Relaxed structures: amorphous SiO2/HfO2 with an oxide layer of 75% Ge and 25% Eu

Each slab has the added oxide between SiO2 below and HfO2 above. Learned potentials melted, quenched and relaxed it. DFT then relaxed only its middle, for up to 12 steps.

A slab (Eu2Ge6Hf24O111Si24), relaxed in r2SCAN:
167
Lattice="10.5 0 0 0 10.5 0 0 0 29" pbc="T T F"
O 0.84 8.941 5.11
O 9.098 7.178 5.353
O 5.346 7.885 5.429
O 3.725 9.862 5.373
O 8.989 4.465 5.615
O 6.382 10.398 5.564
O 1.665 0.791 5.677
O 8.192 1.866 5.77
O 2.261 3.598 5.841
O 4.191 5.452 5.806
O 6.791 5.821 5.83
Si 2.143 9.735 5.814
Si 9.937 8.491 5.889
Si 5.168 9.394 5.997
O 8.937 9.77 5.979
Si 8.383 5.905 6.099
Si 5.375 6.476 6.228
Si 7.77 0.373 6.278
Si 1.586 2.216 6.439
Si 9.028 3.075 6.467
O 0.037 2.566 6.645
Si 2.922 4.879 6.633
O 1.899 6.135 6.872
O 2.336 8.826 7.176
O 10.449 7.977 7.344
O 5.347 9.317 7.626
O 8.534 5.994 7.724
Si 1.474 7.513 7.652
O 2.355 1.893 7.826
O 5.153 6.781 7.825
O 7.542 0.557 7.873
O 8.458 3.424 7.965
O 3.437 4.273 8.064
Si 5.214 8.133 8.74
Si 8.52 4.809 8.835
Si 2.932 2.97 8.879
O 1.657 7.253 9.234
O 6.732 8.645 9.335
Si 7.416 10.154 9.296
O 9.863 5.005 9.716
O 8.985 10.063 9.687
O 4.008 2.192 9.793
O 1.692 3.418 9.775
O 7.251 4.807 9.895
O 4.215 8.126 9.963
O 6.719 0.443 10.566
O 0.159 1.459 10.65
O 0.707 9.308 10.573
Si 1.253 7.807 10.685
Si 10.086 10.455 10.777
Si 1.131 2.68 11.101
O 3.51 10.357 11.054
Si 3.742 1.446 11.227
Si 10.145 5.231 11.315
O 0.299 6.732 11.445
Si 3.867 8.816 11.415
O 7.522 2.716 11.478
Si 7.383 4.33 11.457
O 0.494 3.958 11.828
O 2.48 7.943 11.773
Si 6.611 1.431 11.853
O 2.405 2.075 11.904
O 8.7 5.092 12.008
O 5.049 1.776 12.093
O 9.499 10.354 12.282
O 6.274 4.657 12.599
O 4.861 8.653 12.604
O 7.625 8.02 12.803
O 7.018 0.888 13.335
Ge 8.853 9.089 13.259
O 0.082 5.584 13.812
O 10.115 2.56 13.91
Eu 1.594 7.132 14.073
Si 6.561 4.747 14.211
O 10.143 8.46 14.277
Ge 9.822 4.232 14.45
Eu 6.064 8.451 14.373
O 8.069 4.481 14.655
O 5.895 6.201 14.666
O 2.871 8.891 14.808
O 8.148 9.769 14.802
Si 7.335 0.71 14.936
O 3.007 5.695 14.951
O 5.488 3.917 15.178
O 8.303 1.759 15.621
Ge 10.071 1.926 15.612
Ge 4.516 5.413 15.632
O 6.076 0.279 15.837
O 0.541 0.545 15.973
Ge 9.432 8.183 15.973
O 0.007 3.67 16.075
O 0.44 7.223 16.177
O 7.84 7.498 16.206
O 4.815 7.766 16.348
Ge 3.399 8.885 16.403
O 4.743 5.337 17.395
O 9.767 9.126 17.524
O 4.114 10.022 17.522
O 2.07 8.799 17.701
O 9.936 2.014 17.799
O 4.705 2.198 17.841
Hf 6.259 7.245 17.801
O 7.195 2.125 17.945
O 7.209 5.439 17.913
O 2.007 5.525 17.93
Hf 0.673 0.379 18.016
Hf 5.908 0.498 18.02
O 1.912 2.082 17.961
O 10.009 5.513 17.971
O 6.891 9.155 18.04
Hf 0.645 3.804 18.177
Hf 5.991 3.764 18.213
Hf 0.725 7.133 18.182
O 4.54 7.418 19.07
Hf 3.363 2.113 19.347
Hf 3.393 5.649 19.345
Hf 8.499 9.101 19.343
Hf 8.609 2.016 19.382
Hf 8.611 5.552 19.39
Hf 3.42 9.188 19.397
O 9.772 0.228 19.501
O 9.733 7.427 19.533
O 9.752 3.738 19.639
O 4.536 3.965 19.597
O 2.002 0.213 19.71
O 4.596 0.356 19.686
O 7.241 7.277 19.732
O 7.264 0.371 19.811
O 2.012 3.838 19.823
O 7.24 3.81 19.847
O 2.062 7.338 19.835
O 3.147 2.075 21.468
O 8.395 2.086 21.46
O 3.148 5.581 21.467
O 8.398 5.572 21.46
O 3.145 9.077 21.468
O 8.393 9.074 21.459
O 0.621 2.079 21.654
O 5.869 2.079 21.655
O 0.624 5.58 21.659
O 5.872 5.578 21.652
O 0.619 9.079 21.654
O 5.867 9.079 21.655
Hf 6.984 0.329 21.943
Hf 6.992 3.828 21.945
Hf 6.987 7.329 21.942
Hf 1.738 0.329 21.95
Hf 1.741 3.829 21.95
Hf 1.74 7.33 21.952
Hf 9.653 2.078 23.044
Hf 4.409 5.577 23.048
Hf 9.653 5.576 23.046
Hf 9.651 9.077 23.043
Hf 4.406 2.077 23.05
Hf 4.403 9.077 23.051
O 3.112 0.327 23.422
O 8.361 0.33 23.408
O 3.117 3.83 23.42
O 8.364 3.83 23.421
O 3.115 7.33 23.424
O 8.363 7.326 23.412
O 0.302 0.328 23.472
O 5.555 0.328 23.475
O 0.306 3.826 23.474
O 5.559 3.828 23.473
O 0.303 7.33 23.475
O 5.557 7.327 23.471

A slab (Eu2Ge6Hf24O111Si24), relaxed in r2SCAN:
167
Lattice="10.5 0 0 0 10.5 0 0 0 29" pbc="T T F"
O 9.739 0.756 5.093
O 1.187 9.284 5.223
O 9.006 8.667 5.421
O 8.738 3.546 5.52
O 8.251 6.157 5.505
Si 10.173 9.781 5.679
O 3.973 8.956 5.822
O 6.047 0.08 5.938
O 2.245 6.961 5.88
Si 9.345 2.083 6.004
O 5.645 2.652 6.03
O 3.972 4.904 6.029
O 6.487 8.022 6.091
Si 2.411 8.58 6.095
Si 8.047 7.609 6.218
Si 8.325 4.835 6.442
O 3.032 2.526 6.548
Si 5.438 9.182 6.497
Si 6.451 1.424 6.742
O 0.265 2.458 6.67
Si 4.377 3.445 6.661
Si 2.793 5.747 6.808
O 8.058 1.578 6.864
Si 1.647 2.975 7.302
O 1.712 4.614 7.28
O 6.914 4.845 7.288
O 10.213 9.863 7.3
O 9.506 5.06 7.554
O 2.159 9.079 7.63
O 8.411 7.379 7.827
O 3.34 6.514 8.121
O 5.422 9.258 8.141
O 4.755 3.789 8.222
O 0.404 7.352 8.224
Si 0.667 8.96 8.244
O 5.941 1.275 8.275
Si 9.608 6.411 8.453
O 1.731 2.239 8.731
Si 6.05 4.673 8.669
Si 5.964 10.409 9.149
O 5.404 5.899 9.491
Si 3.827 6.313 9.646
O 7.076 3.946 9.661
O 7.498 10.278 9.717
O 0.568 9.336 9.778
O 9.178 6.204 9.979
O 2.679 5.315 10.191
Si 2.001 2.19 10.333
O 5.027 10.45 10.47
O 3.537 2.518 10.801
O 3.962 7.483 10.775
O 1.613 0.797 11.033
O 1.071 3.351 10.962
Si 8.027 0.464 11.106
O 7.865 2.07 11.189
Si 7.287 3.563 11.207
Si 0.556 10.086 11.192
O 9.557 0.16 11.396
Si 1.746 4.764 11.393
Si 9.354 5.856 11.555
O 0.459 5.666 11.686
O 8.383 4.576 11.861
O 5.866 3.605 11.997
Si 5.377 10.374 12.055
O 7.001 10.387 12.268
Ge 4.323 2.786 12.359
Si 4.252 7.511 12.38
O 0.892 9.123 12.421
O 2.81 4.49 12.58
O 8.942 7.051 12.578
O 4.946 8.96 12.696
O 4.715 1.11 12.835
O 5.333 6.418 13.064
O 2.997 7.096 13.285
Hf 10.427 8.129 13.822
O 8.837 9.342 13.964
O 4.193 3.303 14.106
Hf 3.815 5.384 14.109
O 0.658 6.325 14.135
Eu 7.194 7.643 14.088
O 1.261 3.845 15.141
O 9.07 4.59 15.142
O 6.4 9.466 15.348
O 5.396 4.898 15.441
Ge 0.212 5.278 15.391
Eu 8.263 0.136 15.517
O 7.204 2.354 15.47
O 8.777 7.282 15.539
O 0.618 8.653 15.691
Hf 5.31 2.885 15.793
O 3.799 8.752 15.794
O 3.167 6.046 15.96
O 9.757 2.011 16.103
O 4.649 1.102 16.219
O 2.046 1.295 16.243
Ge 8.521 3.329 16.175
Si 5.313 8.788 16.345
Ge 0.962 2.608 16.352
O 5.888 7.236 16.416
Hf 2.191 7.854 16.689
O 0.449 6.175 16.875
Hf 4.776 5.764 17.177
Hf 9.621 7.755 17.237
Ge 3.338 0.616 17.282
O 8.653 9.71 17.553
O 4.891 3.725 17.684
O 7.981 3.863 17.71
O 0.935 3.506 17.817
O 2.522 9.652 17.759
O 5.317 9.344 17.882
O 3.66 7.088 18.279
O 0.816 8.115 18.282
O 3.94 1.301 18.769
O 8.705 7.056 18.907
O 9.383 1.652 19.209
Hf 8.242 0.09 19.319
O 1.363 1.015 19.307
O 6.781 1.547 19.43
Hf 4.673 8.32 19.453
Hf 1.261 9.603 19.503
Hf 4.791 2.803 19.615
Hf 8.129 3.18 19.588
O 6.007 6.727 19.596
Hf 1.06 2.882 19.665
Ge 7.525 7.475 20.04
O 2.954 3.655 20.098
O 6.734 9.145 20.122
O 6.374 4.016 20.191
O 9.905 4.003 20.211
O 3.055 9.189 20.246
O 9.796 9.55 20.184
O 1.153 2.713 21.788
O 4.678 2.713 21.79
O 8.166 2.711 21.793
O 1.168 7.963 21.786
O 4.688 7.965 21.783
O 8.178 7.962 21.788
O 1.17 5.239 21.986
O 4.676 5.24 21.987
O 8.172 5.242 21.992
O 1.169 10.491 21.979
O 4.673 10.492 21.977
O 8.172 10.492 21.986
Hf 2.92 4.133 22.27
Hf 6.423 4.127 22.279
Hf 9.918 4.126 22.276
Hf 2.922 9.382 22.263
Hf 6.424 9.378 22.267
Hf 9.919 9.377 22.269
Hf 1.165 1.464 23.371
Hf 4.67 1.463 23.372
Hf 8.168 1.464 23.378
Hf 1.174 6.716 23.372
Hf 4.678 6.718 23.371
Hf 8.176 6.718 23.378
O 2.912 2.763 23.738
O 2.929 8.016 23.735
O 6.428 8.014 23.746
O 9.924 8.013 23.749
O 2.919 0.323 23.789
O 6.415 0.318 23.794
O 9.92 0.318 23.796
O 6.417 2.76 23.756
O 9.911 2.761 23.754
O 2.924 5.576 23.795
O 6.423 5.572 23.803
O 9.927 5.571 23.8

A slab (Eu2Ge6Hf24O111Si24), relaxed in r2SCAN:
167
Lattice="10.5 0 0 0 10.5 0 0 0 29" pbc="T T F"
O 0.157 7.94 5.233
O 8.508 2.124 5.266
O 2.84 7.321 5.316
O 8 7.351 5.277
O 0.565 1.267 5.42
O 2.162 9.77 5.43
O 5.884 2.443 5.505
O 5.411 6.386 5.481
O 3.276 1.653 5.636
O 7.429 4.682 5.634
O 9.048 9.944 5.631
Si 1.643 8.293 5.813
Si 9.534 1 5.899
Si 7.337 3.072 5.939
Si 9.2 8.319 5.883
Si 1.981 0.748 6.045
Si 6.974 6.236 5.952
Si 3.934 6.487 6.175
O 3.195 5.057 6.4
Si 4.66 1.943 6.455
O 4.979 0.571 7.271
O 1.437 8.235 7.41
O 9.583 1.3 7.502
O 7.467 2.858 7.547
O 4.41 3.12 7.544
O 9.196 7.953 7.485
O 7.012 6.582 7.553
O 4.149 7.168 7.617
O 1.915 0.639 7.691
Si 3.121 4.091 7.688
O 1.792 3.168 7.82
O 7.395 0.229 8.117
Si 8.22 1.629 8.305
Si 5.835 0.018 8.524
Si 8.152 7.243 8.514
Si 1.863 1.843 8.783
O 5.484 8.999 8.893
O 3.227 4.941 9.016
Si 1.564 8.154 8.969
Si 4.428 7.791 9.07
O 8.882 5.989 9.306
O 1.26 6.657 9.501
O 3.045 8.517 9.519
O 7.768 8.238 9.724
O 0.47 9.119 9.677
O 5.525 1.09 9.781
O 0.605 1.768 9.807
O 3.106 1.883 9.821
O 8.319 1.938 9.848
O 4.86 6.572 10.104
Si 3.999 5.171 10.4
Si 4.52 2.072 10.666
O 4.76 3.758 10.711
Si 9.047 5.512 10.858
Si 1.359 6.307 11.085
O 8.308 4.144 11.166
Si 8.245 2.545 11.336
O 0.1 5.328 11.342
Si 8.005 8.184 11.331
Si 0.325 9.084 11.286
Si 0.552 1.572 11.398
O 2.788 5.612 11.445
O 9.272 9.141 11.706
O 1.024 -0.001 11.759
O 8.376 6.678 11.769
O 1.108 7.763 11.86
O 9.622 1.95 11.998
O 6.694 8.672 12.091
O 4.379 1.601 12.208
O 4.135 9.384 12.192
O 7.047 2.142 12.268
O 1.587 2.465 12.296
Si 5.3 8.581 12.885
Eu 2.911 0.352 13.259
O 4.831 7.053 13.292
Ge 0.97 2.727 13.979
Eu 6.429 1.194 14.068
O 0.667 0.984 14.178
O 10.357 3.951 14.442
O 5.716 9.34 14.355
O 8.286 0.239 14.471
Ge 3.579 7.006 14.519
O 3.013 8.782 14.621
O 2.468 2.886 14.824
O 2.343 5.876 14.779
Ge 9.837 0.302 15.177
O 4.736 4.826 15.302
O 0.121 9.239 15.433
O 4.148 0.595 15.475
O 7.802 5.1 15.522
Ge 4.442 9.307 15.643
O 6.659 2.591 15.913
Ge 6.271 4.362 15.927
Hf 2.855 4.358 16.113
Hf 9.66 4.764 16.106
O 4.431 7.452 16.086
O 9.823 1.616 16.333
O 10.287 6.561 16.474
Ge 0.064 8.244 16.887
O 3.829 3.11 17.276
O 1.043 3.822 17.318
Hf 3.714 1.246 17.464
O 4.425 9.469 17.469
O 1.746 0.934 17.704
O 6.169 4.345 17.7
O 9.227 8.954 17.725
O 8.928 3.809 17.785
O 2.667 5.745 17.759
O 1.626 8.547 17.763
Hf 7.135 2.458 18.047
Hf 3.495 7.524 17.977
Hf 0.012 2.07 18.128
O 5.741 1.055 18.299
O 8.547 1.209 18.586
O 4.973 6.784 18.908
Hf 1.734 4.673 19.288
O 0.196 5.933 19.397
Hf 5.226 9.924 19.446
Hf 9 9.89 19.44
Hf 1.748 10.021 19.402
O 3.548 0.651 19.459
Hf 8.983 4.991 19.54
Hf 5.603 5.065 19.499
O 0.17 0.71 19.623
O 7.383 6.024 19.655
O 0.179 3.382 19.835
O 3.51 8.666 19.808
O 7.079 9.216 19.823
O 7.109 3.389 19.867
O 3.643 4.071 19.878
O 0.153 8.784 19.994
O 1.882 4.695 21.544
O 5.379 4.702 21.541
O 8.88 4.696 21.539
O 1.883 9.944 21.543
O 8.877 9.947 21.54
O 5.38 9.951 21.539
O 1.88 2.167 21.735
O 5.379 2.174 21.734
O 8.881 2.17 21.736
O 1.879 7.416 21.737
O 5.38 7.424 21.74
O 8.88 7.419 21.73
Hf 0.131 3.283 22.025
Hf 3.629 3.287 22.025
Hf 7.13 3.288 22.022
Hf 0.13 8.533 22.022
Hf 3.628 8.536 22.027
Hf 7.13 8.538 22.023
Hf 1.879 0.697 23.127
Hf 5.379 0.701 23.124
Hf 8.878 0.698 23.125
Hf 1.879 5.947 23.129
Hf 8.879 5.949 23.122
Hf 5.379 5.95 23.128
O 7.128 1.848 23.549
O 0.13 4.653 23.496
O 3.631 4.655 23.5
O 7.13 4.655 23.496
O 0.128 9.903 23.494
O 3.631 9.905 23.5
O 7.13 9.906 23.498
O 0.129 1.845 23.554
O 3.629 1.847 23.551
O 0.127 7.096 23.551
O 3.627 7.096 23.555
O 7.133 7.098 23.55

A slab (Eu2Ge6Hf24O111Si24), relaxed in r2SCAN:
167
Lattice="10.5 0 0 0 10.5 0 0 0 30" pbc="T T F"
O 2.934 7.616 5.418
O 2.021 5.082 5.571
O 2.283 10.496 5.786
O 10.009 3.853 5.936
O 4.697 5.555 5.976
Si 3.159 6.142 6.101
O 1.854 2.555 6.191
O 7.084 4.106 6.192
Si 2.674 8.983 6.299
Si 1.091 3.98 6.369
O 6.705 0.15 6.55
O 9.384 10.019 6.746
Si 2.622 1.268 6.769
O 4.266 1.364 6.757
Si 8.585 3.684 6.783
Si 6.032 5.204 6.866
O 4.204 9.258 6.877
O 8.49 2.088 7.127
O 6.965 6.523 7.119
O 1.292 8.655 7.131
Si 5.177 0.056 7.156
Si 8.154 0.487 7.277
O 9.471 7.399 7.349
Si 10.236 8.835 7.542
O 2.877 6.383 7.689
O 1.141 4.42 7.936
O 8.774 4.814 7.963
Si 8.352 6.4 7.982
O 2.164 1.002 8.329
O 5.543 4.683 8.339
O 5.476 10.496 8.719
Si 2.068 5.465 8.752
O 8.065 0.122 8.855
O 10.206 9.215 9.123
O 8.044 6.928 9.453
O 3.251 4.747 9.583
O 2.786 9.097 9.599
Si 2.47 0.093 9.652
Si 4.791 5.198 9.687
O 0.97 5.918 9.883
O 4.978 6.808 9.915
Si 9.163 10.146 9.992
Si 5.469 0.229 10.257
O 3.967 0.904 10.373
O 9.636 1.014 10.763
O 6.465 1.303 10.894
O 1.737 0.796 10.985
Si 8.347 7.38 10.972
O 8.62 9.006 11.036
O 5.235 4.543 11.108
O 5.56 9.325 11.092
O 10.239 3.76 11.227
Si 5.428 7.654 11.207
Si 0.263 5.368 11.282
O 9.471 6.374 11.536
O 6.903 7.196 11.711
Si 3.074 1.265 11.783
Si 9.759 2.293 11.821
O 3.281 2.846 11.939
Si 4.573 3.747 12.349
Si 6.805 1.705 12.464
O 8.263 2.394 12.455
O 1.299 5.61 12.478
O 4.414 7.685 12.472
O 3.679 0.327 12.903
O 5.742 2.833 12.939
O 0.241 1.911 13.088
O 6.546 0.369 13.307
Hf 5.109 9.491 13.441
O 3.929 4.695 13.549
Eu 2.666 6.714 13.692
O 6.326 8.294 14.49
Ge 0.785 1.957 14.73
O 2.506 2.333 14.668
O 3.695 8.824 14.8
O 8.909 7.869 14.908
O 1.249 7.628 14.982
Ge 3.414 3.772 15.064
O 0.71 0.349 15.44
Si 7.55 8.551 15.462
O 4.971 3.386 15.594
O 2.319 4.935 15.826
O 7.812 10.096 15.823
O 0.089 3.017 15.925
Ge 10.324 7.541 15.864
O 5.183 0.032 16.089
Si 4.051 9.385 16.243
O 7.224 2.272 16.385
O 10.075 5.998 16.685
Ge 6.805 0.652 16.846
Hf 0.705 4.481 17.049
O 7.303 7.848 16.967
Ge 0.925 10.26 17.058
O 10.416 8.803 17.173
O 2.693 9.749 17.166
Hf 5.879 3.408 17.338
O 4.649 8.274 17.315
O 5.39 5.471 17.46
Ge 5.987 7.059 17.859
O 3.86 3.386 18.013
O 8.018 0.397 18.25
O 5.606 1.489 18.234
O 0.391 0.674 18.474
O 7.522 3.716 18.677
O 1.8 4.461 18.745
O 9.993 3.806 18.837
O 2.315 7.185 18.887
Hf 3.692 5.214 19.091
Eu 8.877 8.846 19.088
Hf 8.64 2.058 19.196
O 7.306 6.894 19.218
Hf 3.566 8.824 19.154
O 9.947 6.894 19.326
O 4.83 7.011 19.36
O 2.889 0.229 19.544
Hf 4.097 1.97 19.46
Hf 8.71 5.297 19.528
O 5.334 9.46 20.015
O 4.888 3.99 20.114
O 0.388 9.076 20.299
Hf 0.981 3.813 20.537
Hf 1.131 7.152 20.518
Hf 1.071 0.41 20.556
O 10.286 2.034 20.694
O 7.78 1.416 20.804
O 2.377 2.261 20.795
Hf 6.126 7.689 20.841
O 2.539 5.4 20.854
O 2.974 8.443 21.015
O 7.674 9.186 21.015
O 7.759 4.726 21.144
O 10.252 5.312 21.112
O 4.968 1.756 21.203
Hf 6.175 0.215 21.751
O 5.144 6.051 21.901
Hf 5.987 3.931 21.981
O 7.513 7.127 22.274
O 5.465 8.686 22.472
O 1.937 10.495 22.47
O 1.573 3.85 22.596
O 1.791 7.11 22.61
O 9.948 10.47 22.594
Hf 3.149 1.858 22.732
Hf 8.788 5.538 22.85
O 9.834 7.328 22.848
Hf 8.755 1.715 22.885
O 6.908 2.485 22.904
O 4.197 3.677 22.885
Hf 3.092 5.471 22.91
Hf 3.38 8.895 22.919
O 9.443 3.634 23.089
O 4.376 0.319 23.157
O 7.448 0.131 23.253
Hf 8.451 8.838 23.255
O 6.879 5.051 23.63
Hf 6.005 6.915 23.709
O 4.01 7.061 23.97
Hf 0.756 0.068 24.183
Hf 0.58 3.683 24.29
Hf 0.695 7.221 24.309
O 1.968 1.9 24.395
O 2.049 8.946 24.549
O 9.964 1.718 24.577
O 1.961 5.325 24.618
O 9.984 5.509 24.63
O 7.281 8.041 24.66
O 10.022 8.978 24.734

A slab (Eu2Ge6Hf24O111Si24), relaxed in r2SCAN:
167
Lattice="10.5 0 0 0 10.5 0 0 0 29" pbc="T T F"
O 0.076 7.246 5.127
O 2.615 6.814 5.303
O 3.907 4.44 5.707
O 7.717 6.801 5.656
O 5.443 2.107 5.794
O 6.523 4.466 5.844
O 1.752 9.341 5.769
O 5.176 6.732 5.945
Si 1.427 7.761 5.878
O 3.986 0.092 5.953
Si 3.738 6.014 6.135
Si 9.23 7.217 6.056
O 6.92 10.473 6.139
O 9.103 8.836 6.242
Si 5.208 3.607 6.27
Si 6.545 5.991 6.412
Si 5.449 0.635 6.473
Si 2.524 10.424 6.7
O 1.488 1.186 6.926
Si 8.323 10.082 6.91
O 9.348 0.839 7.112
O 10.342 3.313 7.14
O 9.539 5.99 7.1
O 1.266 7.563 7.495
Si 0.108 1.765 7.621
O 3.376 6.123 7.72
O 5.057 3.62 7.887
Si 10.142 4.735 7.921
O 5.37 0.556 8.092
O 6.45 5.825 8.063
O 2.964 9.984 8.219
O 7.96 9.428 8.336
O 1.083 5.178 8.531
Si 2.001 6.512 8.491
Si 5.653 4.68 8.95
Si 4.172 0.146 9.098
O 9.064 4.526 9.093
O 0.111 1.94 9.303
O 0.433 9.267 9.43
O 7.319 0.988 9.725
O 6.659 3.655 9.73
Si 7.167 9.891 9.681
O 2.219 7.261 9.898
O 5.518 9.545 9.865
O 3.932 1.429 10.057
O 4.752 5.352 10.137
O 9.79 6.768 10.193
Si 1.694 8.758 10.424
Si 9.42 5.23 10.521
Si 7.134 2.361 10.554
Ge 9.761 8.481 10.554
O 3.061 9.553 10.685
Si 10.214 2.588 10.783
O 8.134 9.092 10.767
O 0.086 4.179 11.024
O 8.623 2.534 11.148
Si 4.335 2.034 11.517
O 8.163 5.234 11.473
O 5.95 2.092 11.639
O 3.712 3.524 11.674
Si 4.533 4.915 11.712
O 0.636 8.577 11.724
Eu 4.816 8.563 11.875
O 0.461 1.788 12.01
O 6.383 7.134 11.983
Si 7.09 5.814 12.513
O 3.695 6.084 12.512
O 6.202 10.046 12.549
O 5.885 4.695 12.568
O 3.719 1.149 12.723
O 8.915 0.16 12.854
Ge 10.367 0.949 13.433
Si 7.466 10.247 13.468
O 7.933 5.896 13.88
O 2.631 8 13.866
O 1.392 0.167 13.963
Si 3.391 6.479 14.083
Ge 2.815 1.16 14.206
O 7.736 8.871 14.296
O 7.033 0.884 14.637
O 4.738 7.333 14.769
O 9.842 1.612 14.97
O 4.135 10.412 14.993
O 2.777 5.434 15.09
Ge 3.605 8.65 15.215
O 2.709 2.402 15.333
Ge 7.855 5.548 15.568
Ge 5.716 0.613 15.735
O 6.432 4.59 15.878
Si 7.785 8.697 15.877
O 9.278 4.826 16.233
O 7.712 7.168 16.308
O 6.285 9.487 16.428
O 9.031 9.511 16.533
O 5.367 1.957 16.712
O 2.86 8.613 16.718
Hf 9.438 1.216 16.82
Eu 2.338 4.044 16.836
O 0.278 2.592 17.53
O 8.08 2.562 17.555
Hf 6.091 3.732 17.589
O 4.306 4.686 18.019
O 0.421 0.155 18.105
Hf 9.508 4.146 18.125
O 0.761 5.219 18.08
O 7.84 0.192 18.29
O 7.576 4.974 18.322
O 0.573 8.119 18.256
O 4.146 10.41 18.293
Hf 2.262 9.205 18.489
Hf 5.937 9.343 18.546
O 7.55 8.147 18.729
Hf 9.376 9.132 18.739
O 4.989 7.717 18.845
O 2.537 2.398 19.153
O 5.887 2.469 19.384
Hf 0.74 1.523 19.6
Hf 4.121 6.096 19.61
Hf 0.771 6.523 19.628
O 2.569 7.619 19.609
Hf 4.141 1.36 19.677
Hf 7.725 1.538 19.716
Hf 7.777 6.4 19.732
O 9.477 2.561 19.75
O 9.465 5.191 20.041
O 2.318 0.035 20.131
O 9.5 7.619 20.051
O 5.978 0.005 20.188
O 9.472 0.021 20.219
O 2.39 5.213 20.217
O 5.947 5.469 20.233
O 0.69 1.195 21.801
O 4.181 1.195 21.8
O 7.687 1.19 21.798
O 0.693 6.442 21.782
O 4.176 6.443 21.783
O 7.686 6.437 21.779
O 0.688 3.913 21.993
O 4.188 3.914 21.994
O 7.688 3.908 21.984
O 0.691 9.167 21.983
O 4.186 9.167 21.983
O 7.688 9.163 21.977
Hf 2.438 5.03 22.272
Hf 5.939 5.025 22.267
Hf 9.438 5.024 22.267
Hf 2.438 10.286 22.281
Hf 5.939 10.281 22.276
Hf 9.44 10.28 22.276
Hf 0.688 2.443 23.388
Hf 4.188 2.444 23.387
Hf 7.688 2.441 23.384
Hf 0.69 7.69 23.368
Hf 4.186 7.692 23.369
Hf 7.689 7.689 23.363
O 2.437 6.398 23.747
O 5.936 6.396 23.734
O 9.439 6.393 23.735
O 2.437 1.148 23.763
O 5.938 1.145 23.753
O 9.438 1.143 23.756
O 2.438 3.593 23.806
O 5.941 3.59 23.806
O 9.435 3.588 23.805
O 2.438 8.84 23.8
O 5.94 8.836 23.795
O 9.437 8.834 23.793
